Relaxed structures from a DFT study of a Ge vacancy near the interface of pseudomorphic Si0.75Ge0.25 on Si(001)

They can include metastable forms and reference structures, such as a clean host or a free molecule. Learned potentials proposed many of the starting structures, and made any amorphous part.

A periodic cell (Ge29Si210, charge -2), relaxed in HSE06:
239
Lattice="12.174 0 0 0 12.174 0 0 0 32.9198" pbc="T T T"
Si 7.893 0.592 0.71
Si 11.548 1.847 0.708
Si 3.023 3.023 0.726
Si 6.661 4.278 0.709
Ge 10.329 5.464 0.727
Si 1.817 6.675 0.723
Si 5.454 7.915 0.724
Ge 9.101 9.132 0.738
Ge 0.616 10.303 0.708
Si 4.252 11.551 0.74
Ge 12.164 0.018 2.112
Si 3.636 1.206 2.102
Ge 7.281 2.434 2.115
Si 10.95 3.622 2.127
Si 2.386 4.838 2.081
Si 6.078 6.096 2.079
Si 9.732 7.296 2.137
Si 1.216 8.468 2.127
Si 4.832 9.717 2.118
Si 8.436 10.973 2.122
Si 1.844 0.6 3.495
Si 5.433 1.788 3.502
Si 9.142 3.02 3.503
Si 0.585 4.259 3.486
Ge 4.221 5.478 3.478
Si 7.887 6.7 3.454
Si 11.565 7.879 3.49
Si 3.019 9.103 3.507
Si 6.628 10.349 3.507
Ge 10.277 11.562 3.527
Si 7.268 8.499 4.816
Si 10.951 9.689 4.844
Si 2.451 10.957 4.845
Si 6.028 -0.001 4.9
Si 9.69 1.239 4.932
Ge 1.179 2.418 4.91
Ge 4.82 3.607 4.937
Ge 8.504 4.872 4.879
Si 12.16 6.066 4.878
Si 3.565 7.277 4.906
Ge 5.454 7.861 6.241
Ge 9.113 9.069 6.226
Ge 0.607 10.339 6.227
Si 7.846 0.639 6.258
Si 11.503 1.811 6.317
Si 6.679 4.241 6.296
Si 10.364 5.46 6.265
Si 1.778 6.604 6.311
Si 4.188 11.631 6.284
Si 2.977 3.024 6.367
Si 9.701 7.236 7.642
Si 1.191 8.473 7.601
Ge 4.869 9.78 7.627
Ge 8.535 10.976 7.639
Si 7.252 2.432 7.664
Si 10.924 3.662 7.663
Si 6.029 6.021 7.671
Si 0.003 12.162 7.654
Si 3.519 1.214 7.761
Si 2.297 4.773 7.774
Si 5.414 1.848 9.021
Si 9.106 3.01 9.005
Si 4.194 5.385 9.032
Si 7.877 6.626 8.996
Ge 11.542 7.904 9.028
Ge 3 9.118 9.015
Si 6.71 10.363 9.022
Si 10.381 11.6 9.032
Si 1.645 0.684 9.186
Si 0.48 4.052 9.224
Ge 6.241 0.076 10.399
Si 10.121 1.356 10.353
Si 8.444 4.818 10.373
Si 12.144 6.034 10.393
Ge 3.637 7.241 10.43
Ge 7.327 8.505 10.387
Si 10.995 9.787 10.414
Si 2.406 10.979 10.365
Si 4.676 3.57 10.451
Si 0.436 2.088 10.905
Si 8.197 0.725 11.73
Si 6.602 4.221 11.743
Ge 4.281 11.614 11.749
Si 2.731 2.936 11.783
Ge 10.292 5.468 11.788
Si 1.775 6.637 11.8
Si 5.5 7.868 11.794
Si 9.17 9.184 11.771
Si 0.656 10.37 11.792
Si 0.15 0.217 12.889
Ge 11.151 3.456 12.916
Si 7.409 2.475 13.098
Si 9.708 7.351 13.129
Si 1.258 8.521 13.111
Si 8.619 11.036 13.114
Si 3.64 1.261 13.156
Si 2.434 4.833 13.161
Si 6.104 6.055 13.151
Ge 4.918 9.734 13.167
Si 9.246 3.115 14.415
Si 10.514 11.679 14.356
Si 1.851 0.559 14.482
Ge 5.545 1.843 14.485
Si 0.601 4.272 14.487
Si 4.27 5.476 14.505
Si 7.925 6.717 14.51
Ge 11.573 7.965 14.499
Si 3.048 9.113 14.533
Si 6.798 10.397 14.507
Ge 9.773 1.255 15.827
Si 8.583 4.886 15.841
Si 11.002 9.863 15.829
Ge 1.26 2.433 15.867
Si 4.916 3.687 15.891
Ge 0.038 6.085 15.915
Si 3.687 7.301 15.884
Si 7.349 8.555 15.87
Si 2.457 10.95 15.882
Si 6.125 12.167 15.895
Si 7.938 0.617 17.248
Si 6.756 4.287 17.224
Si 5.517 7.941 17.233
Si 9.187 9.184 17.209
Si 4.285 11.566 17.24
Si 11.591 1.845 17.274
Si 3.105 3.06 17.26
Si 10.348 5.489 17.276
Si 1.889 6.716 17.286
Si 0.634 10.372 17.25
Si 0.025 0.016 18.625
Si 3.69 1.224 18.612
Si 7.337 2.454 18.601
Si 10.975 3.666 18.631
Si 2.478 4.876 18.629
Si 6.13 6.108 18.597
Si 9.769 7.347 18.598
Si 1.245 8.546 18.621
Si 4.894 9.751 18.614
Si 8.549 10.971 18.612
Si 1.856 0.624 19.979
Si 5.513 1.839 19.974
Si 9.151 3.053 19.986
Si 0.636 4.275 19.982
Si 4.305 5.495 19.977
Si 7.944 6.729 19.969
Si 11.592 7.927 19.978
Si 3.069 9.151 19.984
Si 6.722 10.359 19.977
Si 10.372 11.574 19.984
Si 6.113 0.012 21.342
Si 9.756 1.225 21.349
Si 1.239 2.446 21.345
Si 4.898 3.664 21.341
Si 8.542 4.891 21.335
Si 0.021 6.099 21.345
Si 3.675 7.317 21.341
Si 7.322 8.537 21.348
Si 10.976 9.748 21.347
Si 2.458 10.974 21.349
Si 7.932 0.614 22.713
Si 11.584 1.835 22.708
Si 3.065 3.057 22.705
Si 6.719 4.274 22.706
Si 10.366 5.488 22.706
Si 1.846 6.707 22.707
Si 5.495 7.925 22.711
Si 9.148 9.139 22.713
Si 0.627 10.359 22.71
Si 4.283 11.58 22.709
Si 0.011 0.008 24.076
Si 3.666 1.229 24.072
Si 7.319 2.443 24.072
Si 10.968 3.659 24.073
Si 2.447 4.878 24.072
Si 6.099 6.095 24.074
Si 9.751 7.309 24.075
Si 1.23 8.53 24.074
Si 4.882 9.749 24.074
Si 8.534 10.962 24.079
Si 1.837 0.618 25.437
Si 5.49 1.834 25.436
Si 9.141 3.046 25.439
Si 0.619 4.268 25.437
Si 4.271 5.485 25.437
Si 7.924 6.698 25.439
Si 11.575 7.918 25.439
Si 3.053 9.14 25.437
Si 6.705 10.352 25.441
Si 10.358 11.572 25.443
Si 6.088 0.003 26.802
Si 9.743 1.221 26.809
Si 1.221 2.441 26.804
Si 4.873 3.655 26.801
Si 8.523 4.868 26.805
Si 0.002 6.09 26.805
Si 3.655 7.309 26.799
Si 7.31 8.523 26.803
Si 10.96 9.742 26.806
Si 2.438 10.964 26.802
Si 7.91 0.608 28.169
Si 11.569 1.831 28.172
Si 3.048 3.047 28.167
Si 6.694 4.257 28.17
Si 10.347 5.475 28.168
Si 1.828 6.701 28.166
Si 5.48 7.911 28.162
Si 9.132 9.132 28.171
Si 0.612 10.351 28.167
Si 4.261 11.569 28.169
Si -0.001 0.001 29.533
Si 3.647 1.22 29.535
Si 7.292 2.427 29.538
Si 10.95 3.651 29.543
Si 2.433 4.872 29.529
Si 6.074 6.082 29.53
Si 9.728 7.298 29.53
Si 1.215 8.525 29.533
Si 4.867 9.734 29.525
Si 8.515 10.957 29.537
Si 1.822 0.607 30.901
Si 5.466 1.82 30.912
Si 9.115 3.034 30.901
Si 0.61 4.262 30.897
Si 4.25 5.476 30.905
Si 7.895 6.691 30.892
Si 11.555 7.907 30.886
Si 3.047 9.123 30.895
Si 6.683 10.344 30.897
Si 10.343 11.571 30.895
Si 10.938 9.731 32.236
Si 9.725 1.211 32.275
Si 1.206 2.433 32.265
Si 4.843 3.647 32.275
Si 8.478 4.858 32.25
Si 0.008 6.093 32.255
Si 3.637 7.299 32.277
Si 7.261 8.507 32.255
Si 2.462 10.956 32.252
Si 6.069 12.16 32.275

A periodic cell (Ge29Si210, charge -3, net moment 1 μB), relaxed in HSE06:
239
Lattice="12.174 0 0 0 12.174 0 0 0 32.9198" pbc="T T T"
Si 7.932 0.608 0.7
Si 11.582 1.862 0.707
Si 3.062 3.039 0.734
Si 6.701 4.304 0.715
Ge 10.36 5.479 0.732
Si 1.852 6.688 0.731
Si 5.488 7.939 0.725
Ge 9.136 9.144 0.729
Ge 0.647 10.318 0.703
Si 4.291 11.576 0.735
Ge 0.036 0.036 2.11
Si 3.693 1.226 2.111
Ge 7.338 2.454 2.105
Si 10.997 3.639 2.129
Si 2.443 4.858 2.093
Si 6.137 6.135 2.086
Si 9.771 7.319 2.14
Si 1.254 8.491 2.126
Si 4.889 9.755 2.113
Si 8.495 10.993 2.109
Si 1.894 0.622 3.493
Si 5.509 1.804 3.502
Si 9.193 3.04 3.505
Si 0.635 4.282 3.486
Ge 4.294 5.5 3.483
Si 7.939 6.747 3.481
Si 11.603 7.906 3.493
Si 3.068 9.149 3.483
Si 6.703 10.375 3.499
Ge 10.327 11.586 3.527
Si 2.504 10.985 4.847
Si 6.146 0.023 4.897
Si 9.755 1.263 4.937
Ge 1.241 2.442 4.908
Ge 4.936 3.629 4.94
Ge 8.556 4.897 4.875
Si 0.032 6.093 4.872
Si 3.644 7.339 4.867
Si 7.349 8.565 4.854
Si 10.999 9.719 4.853
Si 1.852 6.691 6.243
Ge 5.514 7.908 6.239
Ge 0.649 10.375 6.235
Si 4.299 11.632 6.228
Si 7.943 0.677 6.308
Si 11.564 1.844 6.322
Si 3.075 3.053 6.321
Si 6.79 4.237 6.35
Si 10.406 5.485 6.26
Ge 9.186 9.166 6.3
Si 2.443 4.882 7.645
Si 6.102 6.06 7.649
Si 9.741 7.262 7.635
Si 1.236 8.506 7.6
Ge 4.94 9.82 7.643
Si 0.045 0.022 7.67
Si 3.722 1.235 7.662
Si 10.952 3.685 7.665
Si 7.464 2.462 7.768
Ge 8.681 11.1 7.781
Si 1.866 0.661 8.994
Si 5.555 1.867 9.015
Si 0.622 4.244 9.001
Si 4.273 5.437 9.001
Si 7.918 6.655 8.992
Ge 11.574 7.911 9.017
Ge 3.036 9.165 9.02
Si 6.782 10.409 9.05
Si 9.339 2.938 9.226
Si 10.542 11.781 9.269
Si 0.907 2.332 10.348
Si 8.471 4.826 10.341
Si 4.774 3.606 10.396
Si 12.168 6.045 10.384
Ge 3.653 7.262 10.415
Ge 7.339 8.516 10.393
Si 11.003 9.774 10.411
Si 2.414 11.016 10.386
Ge 6.318 0.106 10.45
Si 10.645 1.458 11.019
Si 2.838 2.98 11.685
Si 6.643 4.223 11.739
Ge 4.305 11.617 11.747
Si 8.277 0.736 11.822
Ge 10.282 5.477 11.758
Si 1.781 6.652 11.781
Si 5.5 7.87 11.793
Si 9.165 9.187 11.787
Si 0.627 10.356 11.793
Si 11.955 0.073 12.909
Ge 10.839 3.381 12.901
Si 3.524 1.234 13.111
Si 7.297 2.43 13.13
Si 2.37 4.805 13.107
Si 6.061 6.035 13.14
Si 9.675 7.335 13.127
Si 1.224 8.509 13.111
Ge 4.861 9.713 13.171
Si 8.514 10.986 13.164
Si 1.652 0.556 14.359
Si 0.498 4.144 14.361
Ge 5.408 1.819 14.481
Si 9.07 3.091 14.503
Si 4.202 5.444 14.482
Si 7.874 6.692 14.508
Ge 11.529 7.932 14.496
Si 2.991 9.093 14.533
Si 6.708 10.35 14.536
Si 10.359 11.528 14.487
Ge 1.168 2.386 15.832
Ge 12.136 5.987 15.83
Si 2.34 10.96 15.809
Ge 9.678 1.207 15.858
Si 4.83 3.667 15.892
Si 8.482 4.88 15.89
Si 3.619 7.266 15.871
Si 7.278 8.51 15.885
Si 10.92 9.758 15.911
Si 6.032 12.148 15.89
Si 3.015 3.032 17.239
Si 6.66 4.264 17.248
Si 1.805 6.652 17.238
Si 5.444 7.896 17.236
Si 4.177 11.549 17.204
Si 7.842 0.587 17.264
Si 11.516 1.811 17.271
Si 10.295 5.453 17.268
Si 9.098 9.116 17.256
Si 0.578 10.342 17.25
Si 3.616 1.201 18.596
Si 7.264 2.43 18.612
Si 10.918 3.636 18.629
Si 2.405 4.845 18.618
Si 6.054 6.082 18.618
Si 9.713 7.293 18.62
Si 1.189 8.496 18.592
Si 4.814 9.73 18.585
Si 8.475 10.94 18.619
Si 12.139 12.161 18.622
Si 1.796 0.6 19.976
Si 5.44 1.813 19.971
Si 9.092 3.028 19.985
Si 0.577 4.251 19.983
Si 4.231 5.465 19.981
Si 7.883 6.687 19.981
Si 11.543 7.903 19.975
Si 3.008 9.111 19.967
Si 6.644 10.332 19.967
Si 10.311 11.55 19.979
Si 9.71 1.204 21.346
Si 1.193 2.426 21.345
Si 4.843 3.639 21.343
Si 8.494 4.86 21.346
Si 12.152 6.081 21.345
Si 3.626 7.294 21.342
Si 7.271 8.514 21.34
Si 10.932 9.729 21.342
Si 2.409 10.944 21.335
Si 6.057 12.163 21.336
Si 7.886 0.595 22.706
Si 11.541 1.818 22.707
Si 3.019 3.037 22.709
Si 6.671 4.249 22.709
Si 10.325 5.471 22.707
Si 1.804 6.691 22.71
Si 5.453 7.902 22.708
Si 9.104 9.122 22.704
Si 0.586 10.342 22.705
Si 4.236 11.555 22.703
Si 3.635 1.21 24.07
Si 7.288 2.425 24.072
Si 10.941 3.647 24.073
Si 2.419 4.866 24.073
Si 6.07 6.079 24.072
Si 9.721 7.299 24.071
Si 1.201 8.52 24.073
Si 4.853 9.733 24.07
Si 8.505 10.949 24.073
Si 12.158 12.169 24.073
Si 1.812 0.607 25.438
Si 5.463 1.819 25.435
Si 9.117 3.036 25.436
Si 0.595 4.259 25.438
Si 4.247 5.473 25.437
Si 7.9 6.688 25.437
Si 11.55 7.91 25.437
Si 3.03 9.13 25.437
Si 6.681 10.341 25.437
Si 10.334 11.562 25.439
Si 9.734 1.216 26.806
Si 1.213 2.437 26.804
Si 4.863 3.648 26.799
Si 8.514 4.863 26.802
Si 12.167 6.087 26.804
Si 3.646 7.304 26.799
Si 7.3 8.517 26.801
Si 10.951 9.739 26.803
Si 2.43 10.959 26.802
Si 6.079 12.17 26.801
Si 7.906 0.607 28.166
Si 11.564 1.83 28.17
Si 3.043 3.047 28.168
Si 6.689 4.256 28.167
Si 10.343 5.473 28.166
Si 1.824 6.699 28.166
Si 5.475 7.909 28.162
Si 9.127 9.131 28.168
Si 0.608 10.35 28.166
Si 4.256 11.568 28.17
Si 0.011 0.006 29.531
Si 3.659 1.227 29.537
Si 7.304 2.433 29.535
Si 10.962 3.656 29.542
Si 2.443 4.877 29.532
Si 6.083 6.085 29.53
Si 9.739 7.301 29.528
Si 1.226 8.528 29.532
Si 4.876 9.738 29.524
Si 8.525 10.961 29.533
Si 1.838 0.615 30.902
Si 5.483 1.835 30.912
Si 9.131 3.042 30.898
Si 0.625 4.268 30.901
Si 4.264 5.486 30.909
Si 7.91 6.699 30.889
Si 11.572 7.909 30.885
Si 3.061 9.131 30.898
Si 6.697 10.354 30.893
Si 10.359 11.577 30.89
Si 8.509 4.872 32.248
Si 10.967 9.741 32.227
Si 6.102 0.004 32.269
Si 9.759 1.224 32.269
Si 1.24 2.445 32.27
Si 4.876 3.665 32.282
Si 0.038 6.102 32.261
Si 3.665 7.313 32.282
Si 7.288 8.521 32.25
Si 2.493 10.97 32.253

A periodic cell (Ge59Si420, charge +2), relaxed in HSE06:
479
Lattice="12.174 12.174 0 -12.174 12.174 0 0 0 32.9198" pbc="T T T"
Si -0.611 1.857 0.693
Ge -1.831 5.476 0.715
Si 1.831 6.684 0.709
Si -6.705 7.929 0.707
Si 5.468 7.929 0.703
Ge -3.054 9.136 0.711
Ge 9.117 9.14 0.714
Ge 0.63 10.307 0.686
Si -7.904 11.566 0.717
Si 4.269 11.567 0.712
Si -4.26 12.774 0.682
Si 7.913 12.776 0.687
Si -0.611 14.032 0.687
Si -9.136 15.206 0.711
Si 3.038 15.208 0.707
Si -5.496 16.465 0.685
Si 6.68 16.467 0.692
Ge -1.831 17.653 0.71
Si 1.83 18.861 0.706
Ge 0.63 22.485 0.689
Ge 0.014 0.028 2.088
Si -1.205 3.635 2.108
Si 2.407 4.849 2.062
Si -6.065 6.117 2.059
Si 6.106 6.113 2.05
Si -2.423 7.312 2.12
Si 1.23 8.479 2.108
Si -7.318 9.739 2.091
Si 4.855 9.741 2.086
Si -3.705 10.981 2.084
Si 8.466 10.985 2.092
Ge 0.013 12.201 2.08
Si -8.514 13.391 2.082
Si 3.659 13.391 2.075
Ge -4.865 14.621 2.077
Ge 7.31 14.621 2.084
Si -1.205 15.81 2.1
Si 2.407 17.027 2.056
Si -2.422 19.488 2.118
Si 1.233 20.655 2.107
Ge 4.252 5.499 3.44
Si -4.26 6.719 3.446
Ge 4.247 17.674 3.438
Si -4.265 18.892 3.432
Si -3.011 3.032 3.481
Si 0.603 4.277 3.463
Si -0.593 7.893 3.477
Si -9.135 9.136 3.471
Si 3.04 9.136 3.464
Si -5.503 10.357 3.463
Si 6.661 10.359 3.466
Ge -1.869 11.571 3.491
Ge 10.304 11.574 3.499
Si -10.308 12.787 3.47
Si 1.865 12.784 3.461
Si -6.702 13.975 3.462
Si 5.466 13.97 3.462
Si -3.011 15.209 3.471
Si 0.603 16.455 3.454
Si -0.591 20.073 3.474
Si 3.608 7.321 4.841
Si -4.877 8.53 4.8
Si 7.293 8.521 4.788
Si -1.201 9.712 4.824
Si -9.703 10.977 4.827
Si 2.468 10.977 4.82
Si -6.085 12.18 4.84
Si 6.08 12.185 4.849
Ge -3.642 17.059 4.847
Si 3.611 19.491 4.848
Si -1.197 21.887 4.828
Ge 1.21 2.437 4.874
Ge -3.643 4.882 4.858
Si 0.002 6.079 4.859
Si -2.454 13.424 4.886
Si 9.719 13.422 4.9
Ge 1.209 14.611 4.859
Ge -7.301 15.799 4.884
Ge 4.87 15.802 4.876
Si 0.007 18.256 4.852
Si 1.82 6.683 6.226
Ge -6.693 7.886 6.211
Ge 5.478 7.887 6.203
Ge -3.027 9.091 6.219
Ge 0.622 10.363 6.216
Si -7.908 11.624 6.205
Si 4.247 11.619 6.214
Si -4.282 12.828 6.224
Si 7.884 12.817 6.227
Si -1.793 17.651 6.242
Si 1.815 18.855 6.234
Ge -3.039 21.258 6.2
Ge 0.622 22.547 6.225
Si -0.641 1.83 6.278
Si 3.032 3.055 6.291
Si -1.792 5.467 6.257
Si -0.641 14.005 6.262
Si 3.023 15.222 6.284
Si -5.457 16.437 6.271
Si 6.704 16.426 6.269
Si 0.003 0.032 7.649
Si -1.221 3.654 7.646
Si 2.424 4.882 7.628
Si -2.457 7.249 7.626
Si 1.205 8.499 7.583
Ge -7.288 9.793 7.6
Ge 4.882 9.788 7.603
Ge -3.637 11.005 7.632
Ge 8.543 10.978 7.615
Si -0.003 12.205 7.626
Si -8.516 13.404 7.623
Si 3.647 13.418 7.634
Si -4.87 14.611 7.627
Si 7.3 14.613 7.624
Si -1.219 15.832 7.619
Si 2.438 17.042 7.629
Si -6.098 18.232 7.629
Si 6.077 18.225 7.628
Si -2.451 19.426 7.617
Si 1.215 20.677 7.585
Si 0.61 4.272 9.006
Si 4.256 5.451 8.991
Si -4.276 6.643 8.982
Ge -0.621 7.915 9.005
Ge 3.003 9.142 9
Si -5.454 10.357 9.014
Si 6.715 10.354 9.003
Si 10.38 11.576 9.028
Si -10.336 12.813 8.995
Si 1.798 12.791 9.011
Si -6.694 14.044 8.988
Si 5.473 14.021 8.989
Si -3.028 15.234 9.007
Si 9.12 15.2 9.003
Si 0.58 16.454 9.007
Si 4.256 17.619 8.998
Si -4.27 18.831 8.97
Ge -0.619 20.099 8.999
Ge 3.012 21.324 9.006
Si -1.757 11.594 9.059
Si 1.282 14.658 10.331
Si 1.251 2.461 10.363
Si -3.706 4.834 10.357
Si 0.015 6.079 10.391
Ge 3.654 7.273 10.414
Ge -4.861 8.498 10.384
Ge 7.319 8.502 10.38
Si -1.23 9.759 10.421
Si -9.782 10.998 10.374
Si 2.384 10.987 10.381
Ge -6.035 12.216 10.368
Ge 6.125 12.196 10.383
Si -2.463 13.404 10.367
Si 9.734 13.383 10.372
Si -7.315 15.829 10.388
Si 4.846 15.809 10.373
Si -3.701 17.026 10.355
Si 0.031 18.263 10.387
Ge 3.661 19.447 10.414
Si -1.209 21.939 10.415
Ge -0.583 1.796 11.749
Ge -1.868 5.503 11.74
Ge -1.828 17.6 11.714
Si 3.035 3.076 11.763
Si 1.79 6.708 11.794
Si -6.675 7.87 11.805
Si 5.5 7.872 11.797
Si -3.042 9.157 11.787
Si 0.58 10.416 11.753
Ge -7.937 11.595 11.777
Ge 4.228 11.575 11.767
Si -4.195 12.817 11.831
Si 7.963 12.782 11.793
Si 3.02 15.222 11.798
Si -5.494 16.433 11.756
Si 6.67 16.414 11.765
Si 1.813 18.849 11.798
Si -3.016 21.295 11.775
Si 0.621 22.521 11.773
Si -2.486 7.333 13.145
Si 1.217 8.572 13.138
Si -4.869 14.636 13.137
Si 7.327 14.611 13.13
Ge -1.163 15.649 13.078
Si -2.457 19.457 13.148
Si 1.246 20.701 13.125
Ge -1.221 3.656 13.181
Si 2.436 4.892 13.154
Ge -7.295 9.714 13.189
Ge 4.883 9.709 13.188
Si 8.543 10.94 13.156
Si -3.653 10.96 13.164
Si -0.012 12.182 13.198
Si -8.571 13.433 13.153
Si 3.623 13.406 13.156
Si 2.455 17.049 13.159
Si -6.082 18.236 13.161
Si 6.095 18.229 13.163
Si 0.014 24.307 13.166
Si 0.644 4.262 14.525
Si 4.258 5.485 14.528
Si -4.272 6.697 14.535
Ge -0.63 7.95 14.512
Si 10.358 11.544 14.518
Si -1.847 11.585 14.521
Si -10.348 12.748 14.523
Si 1.825 12.784 14.518
Ge -6.71 14.006 14.539
Ge 5.486 14 14.537
Si -3.056 15.197 14.505
Si 9.092 15.242 14.543
Si 0.655 16.365 14.482
Si 4.271 17.649 14.539
Si -4.263 18.86 14.523
Ge -0.613 20.107 14.505
Si 3.014 9.115 14.551
Si 6.74 10.347 14.553
Si -5.45 10.357 14.565
Si 3.019 21.279 14.559
Ge 1.23 2.42 15.921
Si -3.662 4.884 15.912
Ge 0.018 6.074 15.934
Si 3.654 7.299 15.908
Si -4.864 8.519 15.908
Si 7.32 8.512 15.903
Si -1.218 9.775 15.923
Si -9.744 10.941 15.904
Si 2.414 10.939 15.899
Si 6.089 12.141 15.926
Si -6.096 12.152 15.931
Ge -2.47 13.392 15.943
Ge 9.718 13.386 15.911
Si -7.306 15.862 15.924
Si 4.878 15.851 15.929
Si -3.633 17.047 15.882
Ge -0.001 18.212 15.898
Si 3.66 19.466 15.908
Si -1.228 21.935 15.925
Ge 1.24 14.593 15.952
Si -0.618 1.825 17.316
Si -1.851 5.467 17.297
Si 1.863 6.705 17.309
Si -6.692 7.916 17.271
Si 5.485 7.915 17.26
Si -3.05 9.14 17.275
Si 0.602 10.365 17.283
Si -7.928 11.552 17.278
Si 4.247 11.56 17.264
Si -4.313 12.764 17.325
Si 7.88 12.763 17.308
Si -0.619 13.999 17.329
Si -9.099 15.228 17.304
Si 3.093 15.227 17.319
Si -5.463 16.434 17.26
Si 6.701 16.447 17.285
Si -1.847 17.623 17.293
Si 1.861 18.846 17.287
Si -3.043 21.296 17.278
Si 0.606 22.524 17.276
Si -6.086 6.095 18.644
Si -2.432 7.311 18.64
Si 1.222 8.531 18.646
Si -7.31 9.733 18.641
Si 4.862 9.733 18.631
Si -8.515 13.386 18.645
Si 7.299 14.611 18.646
Si -6.075 18.264 18.626
Si -2.433 19.473 18.64
Si 1.215 20.686 18.627
Si -1.226 3.652 18.661
Si 2.445 4.87 18.662
Si -3.663 10.944 18.662
Si 8.515 10.941 18.651
Si -0.002 12.171 18.668
Si 3.665 13.379 18.651
Si -4.881 14.617 18.651
Si -1.227 15.823 18.672
Si 2.446 17.04 18.669
Si -0.002 24.341 18.652
Si 0.609 4.264 20.01
Si 4.277 5.478 20.005
Si -4.261 6.704 20.005
Si -0.607 7.915 20.003
Si 3.046 9.135 20.007
Si -5.49 10.338 20.014
Si 6.686 10.341 20.004
Si -1.833 11.558 20.017
Si 10.344 11.556 20.008
Si -10.347 12.782 20.004
Si 1.832 12.784 20.012
Si -6.7 13.999 20.015
Si 5.484 13.997 20.015
Si -3.055 15.212 20.02
Si 9.123 15.212 20.014
Si 0.61 16.435 20.017
Si 4.272 17.656 20.019
Si -4.261 18.869 20.002
Si -0.605 20.078 19.998
Si 3.038 21.296 19.999
Si 1.216 2.434 21.365
Si -3.654 4.872 21.365
Si 0.002 6.09 21.367
Si 3.658 7.305 21.363
Si -4.874 8.519 21.375
Si 7.299 8.518 21.366
Si -1.218 9.734 21.372
Si -9.741 10.952 21.361
Si 2.44 10.958 21.372
Si -6.087 12.171 21.37
Si 6.09 12.169 21.37
Si -2.44 13.386 21.376
Si 9.736 13.384 21.368
Si 1.218 14.608 21.373
Si -7.304 15.827 21.372
Si 4.872 15.824 21.372
Si -3.658 17.045 21.37
Si 0.001 18.262 21.372
Si 3.651 19.48 21.371
Si -1.219 21.904 21.363
Si -0.61 1.824 22.725
Si 3.04 3.046 22.727
Si -1.826 5.479 22.725
Si 1.829 6.697 22.725
Si -6.699 7.912 22.733
Si 5.478 7.912 22.73
Si -3.045 9.128 22.732
Si 9.128 9.127 22.725
Si 0.61 10.347 22.729
Si -7.917 11.563 22.725
Si 4.264 11.566 22.731
Si -4.264 12.776 22.735
Si 7.915 12.776 22.731
Si -0.61 13.998 22.73
Si 3.044 15.219 22.731
Si -5.48 16.433 22.733
Si 6.698 16.435 22.73
Si -1.828 17.652 22.728
Si 1.826 18.871 22.731
Si 0.607 22.519 22.724
Si -1.218 3.651 24.085
Si 2.433 4.871 24.087
Si 6.085 6.086 24.091
Si -2.435 7.301 24.089
Si 1.219 8.522 24.088
Si -7.306 9.74 24.089
Si 4.871 9.739 24.089
Si -3.652 10.953 24.094
Si 8.523 10.952 24.09
Si -0.001 12.173 24.09
Si 12.172 12.172 24.085
Si -8.525 13.391 24.084
Si 3.653 13.393 24.089
Si -4.871 14.606 24.09
Si 7.306 14.606 24.087
Si -1.219 15.826 24.089
Si 2.433 17.045 24.09
Si 6.086 18.259 24.091
Si -2.437 19.476 24.088
Si 1.215 20.697 24.089
Si -3.043 3.041 25.448
Si 0.607 4.263 25.447
Si 4.258 5.477 25.448
Si -4.26 6.692 25.45
Si -0.609 7.912 25.448
Si -9.132 9.133 25.448
Si 3.044 9.132 25.447
Si 6.696 10.346 25.45
Si 10.348 11.565 25.45
Si -10.351 12.785 25.446
Si 1.825 12.785 25.449
Si -6.699 13.998 25.446
Si 5.479 14 25.447
Si -3.045 15.215 25.45
Si 0.607 16.437 25.45
Si 4.26 17.652 25.449
Si -4.261 18.867 25.45
Si -0.611 20.088 25.449
Si -5.481 10.346 25.451
Si -1.826 11.565 25.453
Si 1.216 2.437 26.808
Si -3.655 4.865 26.809
Si -0.002 6.087 26.81
Si 3.651 7.305 26.805
Si -4.868 8.519 26.808
Si 7.306 8.52 26.808
Si -1.216 9.738 26.81
Si -9.74 10.96 26.806
Si 2.436 10.96 26.807
Si -6.091 12.173 26.808
Si 6.086 12.173 26.808
Si -2.435 13.392 26.813
Si 9.74 13.392 26.812
Si 1.217 14.612 26.81
Si -7.307 15.824 26.805
Si 4.869 15.825 26.807
Si -3.656 17.039 26.81
Si -0.003 18.262 26.81
Si 3.65 19.48 26.805
Si -1.217 21.914 26.81
Si -0.608 1.83 28.172
Si 3.043 3.045 28.168
Si -1.829 5.474 28.169
Si 1.826 6.698 28.166
Si -6.696 7.91 28.163
Si 5.478 7.91 28.163
Si -3.044 9.131 28.17
Si 9.13 9.133 28.17
Si 0.611 10.349 28.167
Si -7.917 11.567 28.17
Si 4.259 11.568 28.17
Si -4.266 12.782 28.169
Si 7.91 12.783 28.169
Si -0.607 14.004 28.172
Si 3.045 15.22 28.169
Si -5.484 16.431 28.169
Si 6.692 16.431 28.17
Si -1.83 17.649 28.169
Si 1.826 18.874 28.167
Si 0.61 22.525 28.167
Si 0.005 0.003 29.527
Si -1.218 3.654 29.538
Si 2.436 4.873 29.526
Si 6.077 6.084 29.526
Si -2.441 7.3 29.524
Si 1.221 8.525 29.527
Si -7.302 9.736 29.52
Si 4.872 9.736 29.52
Si -3.654 10.959 29.53
Si 8.521 10.961 29.531
Si 0.005 12.176 29.526
Si -8.523 13.396 29.532
Si 3.653 13.397 29.532
Si -4.877 14.605 29.532
Si 7.299 14.606 29.532
Si -1.218 15.828 29.536
Si 2.437 17.049 29.526
Si 6.078 18.258 29.526
Si -2.441 19.476 29.524
Si 1.221 20.701 29.528
Si 0.616 4.265 30.891
Si 4.255 5.481 30.896
Si -4.273 6.697 30.882
Si -0.61 7.907 30.875
Si -9.12 9.127 30.887
Si 3.054 9.125 30.886
Si -5.484 10.35 30.886
Si 6.69 10.351 30.886
Si -1.823 11.574 30.882
Si 10.351 11.576 30.885
Si -10.346 12.785 30.893
Si 1.828 12.785 30.891
Si -6.702 14.001 30.901
Si 5.475 14.004 30.901
Si -3.051 15.214 30.889
Si 9.124 15.214 30.892
Si 0.616 16.441 30.889
Si 4.256 17.656 30.897
Si -4.273 18.872 30.88
Si -0.612 20.085 30.876
Si -3.68 4.868 32.237
Si 0.02 6.098 32.245
Si -4.901 8.516 32.239
Si 7.273 8.517 32.239
Si -1.222 9.735 32.216
Si -9.698 10.962 32.239
Si 2.475 10.961 32.236
Si -3.681 17.042 32.233
Si 0.02 18.275 32.242
Si -1.222 21.912 32.219
Si 1.22 2.439 32.254
Si 3.649 7.305 32.265
Si -6.09 12.171 32.257
Si 6.086 12.173 32.256
Si -2.432 13.393 32.255
Si 9.742 13.394 32.259
Si 1.221 14.614 32.25
Si -7.319 15.829 32.261
Si 4.858 15.832 32.263
Si 3.65 19.48 32.265
